Relaxed structures: Pm-3m KTaO3(110) on F-43m ZnSe(110)

1 cell of KTaO3(110) on 1 of ZnSe(110), with [001] along [1-10]; the film is strained by +0.2% and +0.2% in the plane and −0.1% along its normal. The learned potential PET-MAD placed the film on the substrate, for up to three pairs of terminations. DFT then relaxed up to 6 Å on each side of the interface, with the rest of the substrate held and the rest of the film rigid, and the same atoms of each slab alone.

The interface (7 K, 21 O, 10 Se, 7 Ta and 10 Zn atoms), relaxed in r2SCAN+rVV10:
55
Lattice="3.9914 0 0 0 5.6447 0 0 0 53.76" pbc="T T F"
Se 3.988 4.357 7.166
Zn 1.991 3.236 7.798
Zn 0.001 5.633 9.235
Se 1.995 1.408 9.336
Zn 1.997 2.833 11.334
Se 0.001 4.252 11.291
Zn 0 0 13.304
Se 1.996 1.411 13.304
Zn 1.996 2.822 15.3
Se 0 4.234 15.3
Zn 0 0 17.296
Se 1.996 1.411 17.296
Zn 1.996 2.822 19.291
Se 0 4.234 19.291
Zn 3.99 0 21.286
Se 1.994 1.409 21.285
Zn 1.993 2.797 23.299
Se 3.989 4.214 23.274
Zn 3.984 0.1 25.13
Se 1.989 1.479 25.323
O 3.943 4.894 26.994
K 1.923 3.251 27.887
Ta 3.905 0.247 28.518
O 1.936 0.457 28.547
O 3.941 1.985 29.59
O 3.926 4.647 29.881
K 1.915 0.278 31.237
O 1.937 3.121 31.21
Ta 3.873 3.071 31.171
O 3.923 1.669 32.536
O 3.928 4.518 32.602
O 1.925 0.26 33.989
Ta 3.921 0.26 33.989
K 1.925 3.083 33.989
O 3.921 1.671 35.396
O 3.921 4.494 35.396
K 1.925 0.26 36.803
O 1.925 3.083 36.803
Ta 3.921 3.083 36.803
O 3.921 1.671 38.21
O 3.921 4.494 38.21
O 1.925 0.26 39.617
Ta 3.921 0.26 39.617
K 1.925 3.083 39.617
O 3.921 1.671 41.024
O 3.921 4.494 41.024
K 1.925 0.26 42.385
Ta 3.918 3.034 42.437
O 1.925 3.091 42.401
O 3.921 4.624 43.724
O 3.922 1.941 44.005
Ta 3.916 0.171 45.124
O 1.925 0.491 45.199
K 1.923 3.163 45.774
O 3.921 4.746 46.558

The strained slab of Pm-3m KTaO3(110) alone (7 K, 21 O and 7 Ta atoms), relaxed in r2SCAN+rVV10:
35
Lattice="3.9914 0 0 0 5.6447 0 0 0 33.6" pbc="T T F"
O 3.922 4.798 7.059
K 1.923 3.208 7.814
O 1.926 0.531 8.428
Ta 3.918 0.207 8.502
O 3.923 2.002 9.569
O 3.921 4.666 9.909
K 1.92 0.277 11.227
O 1.926 3.114 11.203
Ta 3.902 3.054 11.163
O 3.921 1.655 12.526
O 3.921 4.505 12.601
O 1.924 0.246 13.983
Ta 3.919 0.246 13.983
K 1.924 3.068 13.983
O 3.919 1.657 15.39
O 3.919 4.479 15.39
K 1.924 0.246 16.797
O 1.924 3.068 16.797
Ta 3.919 3.068 16.797
O 3.919 1.657 18.204
O 3.919 4.479 18.204
O 1.924 0.246 19.611
Ta 3.919 0.246 19.611
K 1.924 3.068 19.611
O 3.919 1.657 21.018
O 3.919 4.479 21.018
K 1.923 0.246 22.379
Ta 3.917 3.019 22.431
O 1.924 3.076 22.395
O 3.919 4.609 23.718
O 3.921 1.927 23.999
Ta 3.914 0.157 25.118
O 1.923 0.476 25.193
K 1.921 3.149 25.768
O 3.92 4.731 26.552
